Relaxed structures: R-3m Ba2NF(10-11) on I4/mmm Bi2O2Se(101)

2 cells of Ba2NF(10-11) on 2 of Bi2O2Se(101), with [01-1-1] along [1-1-1]; the film is strained by −2.3% and −3.8% in the plane and +2.3% along its normal. The learned potential PET-MAD placed the film on the substrate, for up to three pairs of terminations. DFT then relaxed up to 6 Å on each side of the interface, with the rest of the substrate held and the rest of the film rigid, and the same atoms of each slab alone.

The interface (28 Ba, 24 Bi, 14 F, 14 N, 24 O and 12 Se atoms), relaxed in r2SCAN+rVV10:
116
Lattice="1.9422 6.4131 0 -7.769 0 0 0 0 60.48" pbc="T T F"
Bi -3.9 1.358 7.503
Bi -0.015 1.358 7.503
O -5.828 2.594 7.679
O -1.944 2.594 7.679
Se -3.879 5.837 8.603
Se 0.006 5.837 8.603
O -3.885 2.232 9.482
O -0.001 2.232 9.482
Bi -5.829 3.426 9.692
Bi -1.945 3.426 9.692
Bi -3.886 0.46 11.078
Bi -0.001 0.46 11.078
O -5.827 1.754 11.363
O -1.942 1.754 11.363
Se -3.885 4.706 12.283
Se 0 4.706 12.283
O -3.884 1.205 13.209
O 0 1.205 13.209
Bi -5.827 2.407 13.591
Bi -1.942 2.407 13.591
Bi -5.827 5.828 14.678
Bi -1.942 5.828 14.678
O -5.827 0.617 15.06
O -1.942 0.617 15.06
Se -3.885 3.529 15.985
Se 0 3.529 15.985
O -3.884 0.029 16.911
O 0 0.029 16.911
Bi -5.827 1.231 17.293
Bi -1.942 1.231 17.293
Bi -5.827 4.652 18.38
Bi -1.942 4.652 18.38
O -3.885 5.854 18.762
O 0 5.854 18.762
Se -3.885 2.353 19.687
Se 0 2.353 19.687
O -5.827 5.265 20.613
O -1.942 5.265 20.613
Bi -5.827 0.054 20.995
Bi -1.942 0.054 20.995
Bi -5.827 3.475 22.082
Bi -1.942 3.475 22.082
O -3.885 4.677 22.464
O 0 4.677 22.464
Se -3.885 1.167 23.38
Se 0.001 1.165 23.367
O -5.82 4.09 24.306
O -1.949 4.085 24.309
Bi -3.888 5.256 24.721
Bi 0.004 5.255 24.705
Bi -5.829 2.269 25.723
Bi -1.941 2.273 25.722
O 0.001 3.431 26.081
O -3.886 3.452 26.144
Se -7.762 0.009 27.059
Se -3.889 0 27.149
O -5.833 2.954 27.923
O -1.937 2.964 27.917
Bi -3.888 3.899 28.445
Bi -0.002 4.031 28.386
Ba -5.87 1.028 29.489
Ba -1.895 1.055 29.52
N -3.879 2.716 30.443
N -0.027 3.053 30.378
F 0.009 0.062 30.945
Ba -5.842 4.131 31.708
Ba -1.955 4.231 31.694
F -3.763 5.938 32.772
F -0.139 5.941 32.788
Ba -3.902 1.47 33.212
Ba -0.012 1.335 33.276
N -1.932 2.985 34.115
N -5.84 2.96 34.285
Ba -3.894 4.639 35.138
Ba -0.01 4.639 35.138
F -3.894 0.078 35.986
F -0.01 0.078 35.986
Ba -5.835 1.932 36.83
Ba -1.951 1.932 36.83
N -3.895 3.571 37.722
N -0.011 3.571 37.722
Ba -5.836 5.209 38.61
Ba -1.952 5.209 38.61
F -5.837 0.648 39.458
F -1.952 0.648 39.458
Ba -3.893 2.502 40.302
Ba -0.009 2.502 40.302
N -5.838 4.141 41.194
N -1.953 4.141 41.194
Ba -3.894 5.779 42.082
Ba -0.009 5.779 42.082
F -3.894 1.218 42.929
F -0.01 1.218 42.929
Ba -5.835 3.073 43.773
Ba -1.951 3.073 43.773
N -3.895 4.711 44.666
N -0.011 4.711 44.666
Ba -5.836 6.349 45.553
Ba -1.952 6.349 45.553
F -5.837 1.788 46.401
F -1.952 1.788 46.401
Ba -3.893 3.643 47.245
Ba -0.009 3.643 47.245
N -1.944 5.289 48.01
N -5.856 5.185 48.245
Ba -1.976 0.502 49.018
Ba -5.82 0.552 49.016
F -0.04 2.351 50.039
F -3.879 2.346 50.1
Ba -5.82 4.255 50.682
Ba -1.979 4.261 50.872
N -3.897 6.062 51.368
N -0.005 6.059 51.521
Ba -0.076 0.912 52.522
Ba -3.812 0.904 52.582
F -1.979 2.709 52.956

The strained slab of R-3m Ba2NF(10-11) alone (28 Ba, 14 F and 14 N atoms), relaxed in r2SCAN+rVV10:
56
Lattice="1.9422 6.4131 0 -7.769 0 0 0 0 38.4" pbc="T T F"
F -5.808 5.519 7.42
Ba -1.895 0.844 7.928
Ba -5.902 0.889 7.875
N -3.883 2.146 9.047
N -0.022 2.15 8.952
Ba -5.819 3.983 9.538
Ba -1.97 3.953 9.711
F -3.915 5.87 10.277
F 0.016 5.858 10.349
Ba -3.915 1.23 11.396
Ba 0.016 1.261 11.417
N -1.943 3.003 12.168
N -5.849 2.98 12.354
Ba -3.896 4.599 13.146
Ba -0.011 4.599 13.146
F -3.896 0.039 13.994
F -0.012 0.039 13.994
Ba -5.837 1.893 14.838
Ba -1.953 1.893 14.838
N -3.897 3.531 15.73
N -0.012 3.531 15.73
Ba -5.838 5.169 16.618
Ba -1.953 5.169 16.618
F -5.838 0.609 17.466
F -1.954 0.609 17.466
Ba -3.895 2.463 18.309
Ba -0.01 2.463 18.309
N -5.839 4.101 19.202
N -1.955 4.101 19.202
Ba -3.896 5.739 20.09
Ba -0.011 5.739 20.09
F -3.896 1.179 20.937
F -0.012 1.179 20.937
Ba -5.837 3.033 21.781
Ba -1.953 3.033 21.781
N -3.897 4.671 22.674
N -0.012 4.671 22.674
Ba -5.838 6.309 23.561
Ba -1.953 6.309 23.561
F -5.838 1.749 24.409
F -1.954 1.749 24.409
Ba -3.895 3.603 25.253
Ba -0.01 3.603 25.253
N -1.945 5.25 26.018
N -5.857 5.146 26.253
Ba -5.822 0.512 27.024
Ba -1.978 0.463 27.026
F -0.042 2.312 28.047
F -3.881 2.307 28.108
Ba -5.822 4.215 28.69
Ba -1.98 4.221 28.88
N -3.899 6.023 29.376
N -0.007 6.019 29.529
Ba -0.078 0.872 30.53
Ba -3.814 0.865 30.59
F -1.981 2.67 30.963
